Relaxed point defects in Hf3Pt4 (R-3)

Each is one defect in a periodic cell, named by the atoms that it adds and removes. Nearby atoms may have rearranged, and its site needn't be the most stable one. Unless it was free, the lattice is the bulk crystal's, which may come from another functional.

One Hf vacancy (Hf23Pt32), relaxed in r2SCAN:
55
Lattice="6.2326 -3.5984 -7.3916 0 7.1967 -7.3916 6.2326 3.5984 7.3916" pbc="T T T"
Pt 6.18 3.681 -11.897
Hf 7.03 1.353 -10.614
Hf 3.745 4.069 -10.44
Hf 7.858 5.464 -10.407
Pt 6.125 3.687 -9.139
Hf 4.676 1.674 -8.003
Hf 8.634 3.122 -7.997
Hf 5.454 6.062 -8.003
Pt 7.297 0.749 -7.729
Pt 3.279 4.088 -7.653
Pt 8.254 5.951 -7.647
Pt 6.085 -3.071 -7.125
Pt 6.246 3.622 -6.399
Hf 10.995 5.357 -6.199
Hf 2.285 6.65 -6.22
Pt 1.04 4.155 -5.889
Pt 8.107 -1.388 -5.714
Pt 9.572 7.713 -5.727
Pt 4.222 1.374 -5.314
Pt 9.057 3.034 -5.261
Pt 5.218 6.492 -5.335
Hf 6.946 1.079 -5.034
Hf 7.869 5.547 -4.965
Hf 3.8 4.06 -4.924
Pt 9.434 0.532 -3.965
Pt 7.248 7.998 -3.984
Pt 1.901 2.274 -3.947
Pt 6.446 3.463 -3.639
Pt 5.261 -0.759 -3.5
Pt 10.441 4.888 -3.487
Pt 2.985 6.639 -3.523
Hf 4.609 1.691 -2.517
Hf 5.412 5.923 -2.517
Hf 8.753 3.128 -2.26
Pt 3.241 4.144 -2.164
Pt 7.239 0.779 -2.111
Pt 8.152 5.909 -2.112
Pt 11.593 2.83 -1.684
Pt 3.029 -0.635 -1.65
Pt 4.249 8.397 -1.617
Hf 10.117 0.398 -1.278
Hf 1.701 1.839 -1.209
Hf 7.008 8.53 -1.248
Pt 6.054 3.613 -0.879
Pt 4.17 1.251 0.218
Pt 5.105 6.386 0.239
Pt 9.621 2.928 0.308
Hf 7.199 1.455 0.549
Hf 7.87 5.261 0.538
Hf 3.712 4.009 0.655
Pt 6.181 3.628 2.018
Hf 8.727 3.129 3.037
Hf 5.331 6.026 3.042
Hf 4.551 1.694 3.065
Pt 6.288 3.69 4.751
